Relaxed structures: P4132 Mo3Al2C(100) on Ccce AuSn4(010)

1 cell of Mo3Al2C(100) on 1 of AuSn4(010), with [001] along [001]; the film is strained by −4.6% and −4.8% in the plane and +6.1% along its normal. The learned potential PET-MAD placed the film on the substrate, for up to three pairs of terminations. DFT then relaxed up to 6 Å on each side of the interface, with the rest of the substrate held and the rest of the film rigid, and the same atoms of each slab alone.

The interface (14 Al, 4 Au, 7 C, 21 Mo and 16 Sn atoms), relaxed in r2SCAN+rVV10:
62
Lattice="6.5157 0 0 0 6.5326 0 0 0 36" pbc="T T F"
Au 6.513 6.525 6.553
Sn 4.656 1.823 6.938
Sn 1.854 4.696 6.934
Sn 1.808 1.851 6.994
Sn 4.698 4.671 6.998
Sn 1.076 1.083 9.799
Sn 4.334 2.194 9.83
Sn 2.18 4.349 9.831
Sn 5.443 5.458 9.8
Au 3.258 0 11.353
Au 0 3.266 11.353
Sn 5.431 1.104 12.824
Sn 0.993 5.518 12.766
Sn 2.18 2.151 12.892
Sn 4.3 4.279 13.058
Sn 1.476 5.258 15.644
Sn 5.279 0.334 15.688
Sn 2.782 1.924 15.856
Au 4.054 4.343 15.895
Sn 6.34 3.061 16.552
Mo 0.96 0.707 17.674
Al 3.312 6.078 17.741
C 2.193 2.259 18.203
Mo 5.803 5.292 18.154
Al 4.994 1.303 18.654
Mo 3.615 3.549 18.769
Mo 0.545 2.986 19.393
Al 1.701 5.331 19.499
C 5.424 4.159 19.898
Mo 2.554 1.323 20.101
Al 0.056 0.481 20.44
Mo 4.232 5.743 20.518
Mo 4.802 2.542 21.214
Al 2.44 3.751 21.318
C 3.686 0.841 21.813
Mo 6.458 4.573 21.792
Al 0.79 2.065 22.246
Mo 2.005 6.209 22.338
Mo 5.279 0.273 23.061
Al 4.054 4.453 23.137
Mo 3.219 1.945 23.615
C 0.388 5.636 23.628
Al 5.723 2.782 24.071
Mo 1.562 4.02 24.164
Mo 0.962 0.752 24.846
Al 3.316 6.054 24.957
C 2.12 2.39 25.408
Mo 5.822 5.219 25.45
Al 4.974 1.179 25.856
Mo 3.756 3.557 25.965
Mo 0.464 2.952 26.601
Al 1.76 5.31 26.786
Mo 2.53 1.343 27.216
C 5.289 4.073 27.253
Al 0.063 0.489 27.649
Mo 4.252 5.813 27.804
Mo 4.784 2.287 28.384
Mo 0.037 4.612 28.713
Al 2.611 3.805 28.758
C 3.6 0.846 29.088
Mo 1.974 6.352 29.375
Al 0.708 2.158 29.487

The strained slab of P4132 Mo3Al2C(100) alone (14 Al, 7 C and 21 Mo atoms), relaxed in r2SCAN+rVV10:
42
Lattice="6.5157 0 0 0 6.5326 0 0 0 25.6" pbc="T T F"
Al 3.448 5.948 6.8
Mo 1.072 0.705 7.009
C 2.101 2.329 7.28
Al 5.058 1.365 7.65
Mo 5.896 5.332 7.705
Mo 3.508 3.519 8.026
Mo 0.539 3.045 8.546
Al 1.776 5.348 8.707
Mo 2.607 1.283 9.128
C 5.298 4.02 9.125
Al 0.065 0.536 9.612
Mo 4.217 5.772 9.729
Mo 4.817 2.529 10.457
Al 2.439 3.75 10.523
Mo 6.469 4.614 10.92
C 3.636 0.876 10.977
Al 0.789 2.083 11.442
Mo 2.01 6.243 11.531
Mo 5.271 0.276 12.219
Al 4.055 4.47 12.337
Mo 3.2 1.96 12.794
C 0.37 5.651 12.807
Al 5.705 2.797 13.25
Mo 1.543 4.035 13.344
Mo 0.944 0.767 14.025
Al 3.297 6.069 14.137
C 2.102 2.405 14.587
Mo 5.804 5.234 14.629
Al 4.956 1.194 15.035
Mo 3.738 3.572 15.144
Mo 0.446 2.967 15.78
Al 1.742 5.325 15.965
Mo 2.512 1.358 16.395
C 5.271 4.088 16.432
Al 0.045 0.504 16.828
Mo 4.234 5.828 16.983
Mo 4.766 2.302 17.563
Al 2.593 3.821 17.937
Mo 0.019 4.627 17.892
C 3.581 0.861 18.267
Mo 1.956 6.367 18.554
Al 0.69 2.173 18.666

The interface (14 Al, 4 Au, 7 C, 21 Mo and 16 Sn atoms), relaxed in r2SCAN+rVV10:
62
Lattice="6.5157 0 0 0 6.5326 0 0 0 36" pbc="T T F"
Au 6.513 6.525 6.509
Sn 4.656 1.823 6.895
Sn 1.854 4.696 6.89
Sn 1.808 1.851 6.95
Sn 4.698 4.671 6.954
Sn 1.076 1.083 9.755
Sn 4.334 2.194 9.786
Sn 2.18 4.349 9.787
Sn 5.443 5.458 9.756
Au 3.258 0 11.309
Au 0 3.266 11.309
Sn 5.487 1.091 12.793
Sn 2.223 2.173 12.852
Sn 4.338 4.405 12.925
Sn 1.096 5.401 12.858
Sn 5.678 2.237 15.532
Sn 2.044 1.114 15.63
Sn 0.914 4.59 15.735
Sn 4.458 5.741 15.72
Au 3.326 3.478 16.717
Mo 6.484 0.249 17.556
Al 4.023 1.219 17.649
Mo 5.911 3.386 18.263
Al 1.791 4.803 18.341
C 0.586 1.78 18.75
Mo 4.343 5.429 18.794
Al 3.413 2.975 19.384
Mo 2.134 0.608 19.516
Mo 5.494 1.163 20.128
Al 0.148 5.352 20.151
Mo 0.996 2.868 20.569
C 3.906 6.476 20.616
Al 5.017 3.695 21.163
Mo 2.651 4.923 21.225
Mo 3.238 1.61 21.93
Al 0.877 0.393 22.016
C 2.034 3.233 22.453
Mo 4.883 6.12 22.507
Al 5.745 2.075 22.947
Mo 0.438 4.427 23.043
Mo 3.694 3.85 23.755
Al 2.469 6.206 23.869
Mo 1.651 2.182 24.323
C 5.274 5.035 24.324
Al 4.138 1.328 24.756
Mo 6.488 0.076 24.856
Mo 5.883 3.383 25.519
Al 1.753 4.611 25.66
C 0.515 1.701 26.043
Mo 4.254 5.415 26.198
Al 3.461 2.95 26.579
Mo 2.178 0.571 26.696
Mo 5.429 1.169 27.302
Al 0.18 5.341 27.501
Mo 1.038 2.85 27.718
C 3.737 0.026 27.928
Al 5.113 3.524 28.501
Mo 2.67 4.788 28.609
Mo 3.186 1.701 29.083
Al 0.76 0.646 29.327
Mo 4.919 5.986 29.379
C 1.987 3.181 29.568

The strained slab of P4132 Mo3Al2C(100) alone (14 Al, 7 C and 21 Mo atoms), relaxed in r2SCAN+rVV10:
42
Lattice="6.5157 0 0 0 6.5326 0 0 0 25.6" pbc="T T F"
Al 4.016 1.068 6.739
Mo 6.383 0.13 7.125
Al 1.895 4.863 7.414
Mo 6.012 3.444 7.667
C 0.7 1.834 7.861
Mo 4.413 5.414 8.262
Al 3.478 2.962 8.444
Mo 2.16 0.669 8.763
Mo 5.645 1.176 9.357
Al 0.313 5.336 9.465
Mo 1.131 2.884 9.755
C 3.914 0.093 9.861
Al 5.091 3.664 10.352
Mo 2.724 4.953 10.518
Mo 3.331 1.637 11.181
Al 0.981 0.439 11.281
C 2.111 3.24 11.685
Mo 5.014 6.087 11.655
Al 5.825 2.089 12.189
Mo 0.523 4.448 12.284
Mo 3.773 3.874 12.991
Al 2.548 6.23 13.104
Mo 1.729 2.206 13.559
C 5.353 5.059 13.56
Al 4.217 1.352 13.992
Mo 0.051 0.1 14.092
Mo 5.961 3.407 14.755
Al 1.831 4.635 14.896
C 0.594 1.725 15.279
Mo 4.333 5.439 15.434
Al 3.539 2.974 15.815
Mo 2.257 0.594 15.932
Mo 5.507 1.193 16.538
Al 0.259 5.365 16.737
Mo 1.117 2.874 16.953
C 3.816 0.05 17.163
Al 5.192 3.548 17.737
Mo 2.748 4.811 17.845
Mo 3.265 1.725 18.319
Al 0.838 0.67 18.563
Mo 4.998 6.01 18.615
C 2.066 3.204 18.804

The interface (14 Al, 4 Au, 7 C, 21 Mo and 16 Sn atoms), relaxed in r2SCAN+rVV10:
62
Lattice="6.5157 0 0 0 6.5326 0 0 0 38.4" pbc="T T F"
Au 6.513 6.525 7.651
Sn 4.656 1.823 8.037
Sn 1.854 4.696 8.032
Sn 1.808 1.851 8.092
Sn 4.698 4.671 8.096
Sn 1.076 1.083 10.897
Sn 4.334 2.194 10.928
Sn 2.18 4.349 10.929
Sn 5.443 5.458 10.899
Au 3.258 0 12.451
Au 0 3.266 12.451
Sn 5.493 1.022 13.928
Sn 2.248 2.266 13.972
Sn 4.354 4.414 14.029
Sn 1.07 5.456 13.984
Au 2.567 2.396 16.696
Sn 0.134 3.707 16.848
Sn 1.472 6.377 16.754
Sn 5.017 1.325 16.855
Sn 3.952 4.934 17.097
C 3.307 2.659 18.705
Mo 6.077 5.963 18.692
Al 0.778 1.742 18.995
Mo 1.891 4.173 19.111
Al 3.609 6.127 19.744
Mo 4.849 3.698 19.773
C 0.153 4.704 20.235
Mo 2.943 2.03 20.598
Al 5.431 1.155 20.768
Mo 1.246 6.374 20.954
Mo 0.684 3.181 21.612
Al 3.044 4.464 21.672
Mo 5.532 5.234 22.06
C 1.767 1.461 22.237
Al 4.7 2.736 22.622
Mo 3.472 0.333 22.794
Mo 0.159 0.931 23.426
Al 1.426 5.094 23.528
Mo 2.288 2.598 23.952
C 5.124 6.214 23.966
Al 6.276 3.411 24.458
Mo 3.926 4.642 24.574
Mo 4.525 1.384 25.248
Al 2.193 0.148 25.358
C 3.344 2.991 25.837
Mo 6.206 5.842 25.776
Al 0.511 1.81 26.247
Mo 1.729 4.177 26.366
Mo 5.024 3.577 27.023
Al 3.781 5.919 27.192
C 0.081 4.784 27.622
Mo 2.92 1.908 27.676
Al 5.413 1.123 28.087
Mo 1.269 6.394 28.115
Mo 0.726 3.064 28.798
Al 3.052 4.302 29.052
Mo 5.524 5.201 29.365
C 1.87 1.475 29.54
Mo 3.492 0.342 29.892
Al 4.878 2.711 30.091
Mo 0.165 0.766 30.426
Al 1.285 4.998 30.768

The strained slab of P4132 Mo3Al2C(100) alone (14 Al, 7 C and 21 Mo atoms), relaxed in r2SCAN+rVV10:
42
Lattice="6.5157 0 0 0 6.5326 0 0 0 25.6" pbc="T T F"
Al 1.538 1.391 6.576
C 3.125 2.739 6.72
Mo 6.202 6.085 6.951
Mo 1.95 4.218 7.274
Mo 4.777 3.679 7.722
Al 3.693 6.115 7.82
C 0.113 4.601 8.207
Mo 2.983 2.025 8.691
Al 5.532 1.262 8.754
Mo 1.267 6.32 8.99
Mo 0.72 3.258 9.646
Al 3.091 4.474 9.737
Mo 5.549 5.306 10.022
C 1.739 1.452 10.216
Al 4.748 2.761 10.648
Mo 3.476 0.342 10.853
Mo 0.179 0.949 11.437
Al 1.438 5.112 11.566
Mo 2.332 2.608 11.935
C 5.166 6.207 11.977
Al 6.306 3.424 12.484
Mo 3.956 4.655 12.6
Mo 4.556 1.397 13.274
Al 2.223 0.161 13.384
Mo 6.236 5.855 13.802
C 3.375 3.005 13.864
Al 0.541 1.823 14.273
Mo 1.759 4.19 14.392
Mo 5.055 3.59 15.049
Al 3.811 5.932 15.218
C 0.111 4.797 15.648
Mo 2.95 1.921 15.702
Al 5.443 1.136 16.113
Mo 1.299 6.407 16.141
Mo 0.756 3.077 16.824
Al 3.083 4.315 17.078
Mo 5.554 5.214 17.391
C 1.9 1.488 17.566
Mo 3.522 0.355 17.918
Al 4.908 2.724 18.117
Mo 0.195 0.779 18.453
Al 1.315 5.011 18.794
